Relaxed structures: Pnma BiF3(101) on R-3m Sb2Te2Se(0001)

1 cell of BiF3(101) on 4 of Sb2Te2Se(0001), with [010] along [10-10]; the film is strained by +4.1% and +1.8% in the plane and −2.0% along its normal. The learned potential PET-MAD placed the film on the substrate, for up to three pairs of terminations. DFT then relaxed up to 6 Å on each side of the interface, with the rest of the substrate held and the rest of the film rigid, and the same atoms of each slab alone.

The interface (20 Bi, 60 F, 24 Sb, 12 Se and 24 Te atoms), relaxed in r2SCAN+rVV10:
140
Lattice="0 7.273 0 -8.3982 0 0 0 0 61.44" pbc="T T F"
Te -6.294 3.635 6.928
Te -2.095 3.635 6.928
Te -8.393 7.272 6.928
Te -4.194 7.272 6.928
Sb -6.295 1.214 8.651
Sb -2.096 1.214 8.651
Sb -8.395 4.85 8.651
Sb -4.195 4.85 8.651
Se -8.392 2.427 10.448
Se -4.193 2.427 10.448
Se -6.293 6.063 10.448
Se -2.094 6.063 10.448
Sb -4.199 0 12.241
Sb 0 0 12.241
Sb -6.299 3.636 12.241
Sb -2.1 3.636 12.241
Te -6.299 1.212 13.976
Te -2.1 1.212 13.976
Te -4.199 4.849 13.976
Te 0 4.849 13.976
Te -4.199 2.424 17.085
Te 0 2.424 17.085
Te -6.299 6.061 17.085
Te -2.1 6.061 17.085
Sb -4.199 0 18.819
Sb 0 0 18.819
Sb -6.299 3.636 18.819
Sb -2.1 3.636 18.819
Se -6.299 1.212 20.601
Se -2.1 1.212 20.601
Se -4.199 4.849 20.601
Se 0 4.849 20.601
Sb -4.199 2.424 22.382
Sb 0 2.424 22.382
Sb -6.299 6.061 22.382
Sb -2.1 6.061 22.382
Te -4.199 0 24.116
Te 0 0 24.116
Te -6.299 3.636 24.116
Te -2.1 3.636 24.116
Te -6.299 1.212 27.225
Te -2.1 1.212 27.225
Te -4.199 4.849 27.225
Te 0 4.849 27.225
Sb -4.199 2.424 28.96
Sb 0 2.424 28.96
Sb -6.299 6.061 28.96
Sb -2.1 6.061 28.96
Se -6.309 3.605 30.739
Se -2.095 3.634 30.746
Se -4.193 0.009 30.764
Se 0.001 0.017 30.773
Sb -4.167 4.809 32.521
Sb -0.002 4.805 32.537
Sb -6.311 1.227 32.565
Sb -2.1 1.183 32.565
Te -6.271 6.022 34.226
Te -2.113 6.027 34.22
Te -4.194 2.436 34.318
Te -0.002 2.438 34.317
F -0.176 7.078 36.353
F -4.026 6.947 36.824
F -2.296 4.563 37.156
F -2.197 1.88 37.259
Bi -6.708 6.895 37.55
F -6.013 1.902 37.732
F -5.933 4.505 37.81
Bi -2.179 6.917 37.895
Bi -3.557 3.267 38.298
F -8.213 5.47 38.396
F -8.161 0.868 38.662
Bi -7.465 3.242 38.872
F -3.625 0.943 39.158
F -3.612 5.482 39.155
F -1.854 3.248 39.683
F -6.098 6.822 39.733
F -5.7 3.205 40.137
F -1.618 6.867 40.356
F -8.169 4.523 40.824
F -8.159 1.998 40.9
Bi -4.166 6.864 41.107
F -3.486 1.941 41.589
F -3.496 4.537 41.606
Bi -8.053 6.885 41.559
F -5.854 0.905 42.001
Bi -1.367 3.234 41.977
F -5.854 5.554 41.99
Bi -5.181 3.238 42.471
F -1.185 0.918 42.694
F -1.189 5.567 42.695
F -7.724 3.243 43.338
F -3.677 6.869 43.363
F -3.193 3.227 43.812
F -7.552 6.894 43.841
F -5.697 1.924 44.482
F -5.699 4.555 44.471
Bi -1.694 6.87 44.697
F -1.019 1.94 45.171
F -1.027 4.557 45.17
Bi -5.506 6.88 45.196
F -3.39 0.905 45.599
Bi -7.301 3.234 45.576
F -3.39 5.554 45.589
Bi -2.717 3.238 46.07
F -7.119 0.918 46.293
F -7.123 5.567 46.294
F -5.26 3.243 46.937
F -1.213 6.869 46.962
F -0.729 3.227 47.411
F -5.088 6.894 47.44
F -3.233 1.924 48.081
F -3.235 4.555 48.07
Bi -7.628 6.87 48.295
F -6.953 1.94 48.77
F -6.961 4.557 48.769
Bi -3.042 6.88 48.795
F -0.93 0.9 49.185
Bi -4.767 3.24 49.237
F -0.927 5.587 49.19
Bi -0.272 3.239 49.688
F -4.656 0.868 49.888
F -4.659 5.613 49.907
F -2.757 3.235 50.385
F -7.11 6.876 50.622
F -6.686 3.256 51.081
F -2.569 6.861 51.102
F -0.764 1.898 51.62
F -0.765 4.6 51.624
Bi -5.34 6.874 51.884
F -4.593 1.942 52.22
F -4.587 4.599 52.287
Bi -0.841 6.857 52.458
F -6.797 0.935 53.023
Bi -2.191 3.224 52.961
F -6.837 5.587 53.006
Bi -6.051 3.232 53.236
F -2.118 0.952 53.588
F -2.087 5.532 53.614
F -0.361 3.227 54.022
F -4.181 3.196 54.467

The strained slab of Pnma BiF3(101) alone (20 Bi and 60 F atoms), relaxed in r2SCAN+rVV10:
80
Lattice="0 7.273 0 -8.3982 0 0 0 0 32" pbc="T T F"
F -0.265 6.865 6.966
F -4.03 6.872 7.368
F -2.304 1.895 7.817
F -2.288 4.58 7.835
Bi -6.789 6.87 8.168
F -6.006 1.93 8.408
F -6.008 4.552 8.407
Bi -2.231 6.872 8.463
Bi -3.563 3.233 8.949
F -8.218 0.935 9.143
F -8.225 5.553 9.161
Bi -7.473 3.237 9.513
F -3.674 0.96 9.773
F -3.658 5.514 9.781
F -1.862 3.238 10.307
F -6.143 6.885 10.303
F -5.705 3.238 10.765
F -1.642 6.868 11.001
F -8.158 1.978 11.492
F -8.164 4.495 11.489
Bi -4.162 6.875 11.718
F -3.494 1.94 12.211
F -3.491 4.529 12.211
Bi -8.066 6.875 12.18
F -5.856 0.907 12.621
Bi -1.369 3.237 12.597
F -5.856 5.556 12.61
Bi -5.184 3.24 13.091
F -1.187 0.921 13.314
F -1.192 5.569 13.315
F -7.726 3.246 13.958
F -3.68 6.872 13.983
F -3.195 3.229 14.432
F -7.554 6.897 14.461
F -5.7 1.927 15.102
F -5.702 4.557 15.091
Bi -1.696 6.873 15.317
F -1.022 1.943 15.791
F -1.029 4.559 15.79
Bi -5.508 6.883 15.816
F -3.392 0.907 16.219
Bi -7.303 3.237 16.196
F -3.392 5.556 16.209
Bi -2.72 3.24 16.69
F -7.121 0.921 16.913
F -7.126 5.569 16.914
F -5.262 3.246 17.557
F -1.216 6.872 17.582
F -0.731 3.229 18.031
F -5.09 6.897 18.06
F -3.236 1.927 18.701
F -3.237 4.557 18.69
Bi -7.63 6.873 18.915
F -6.956 1.943 19.39
F -6.963 4.559 19.389
Bi -3.044 6.883 19.415
F -0.932 0.902 19.805
F -0.93 5.59 19.81
Bi -4.769 3.242 19.857
Bi -0.275 3.241 20.308
F -4.659 0.87 20.508
F -4.662 5.615 20.527
F -2.76 3.237 21.005
F -7.113 6.878 21.242
F -6.689 3.258 21.701
F -2.572 6.863 21.722
F -0.767 1.901 22.24
F -0.767 4.603 22.244
Bi -5.343 6.877 22.504
F -4.595 1.944 22.84
F -4.589 4.601 22.907
Bi -0.844 6.859 23.078
F -6.8 0.938 23.643
Bi -2.193 3.227 23.581
F -6.839 5.589 23.626
Bi -6.054 3.234 23.856
F -2.12 0.955 24.208
F -2.09 5.535 24.234
F -0.364 3.229 24.642
F -4.184 3.198 25.087
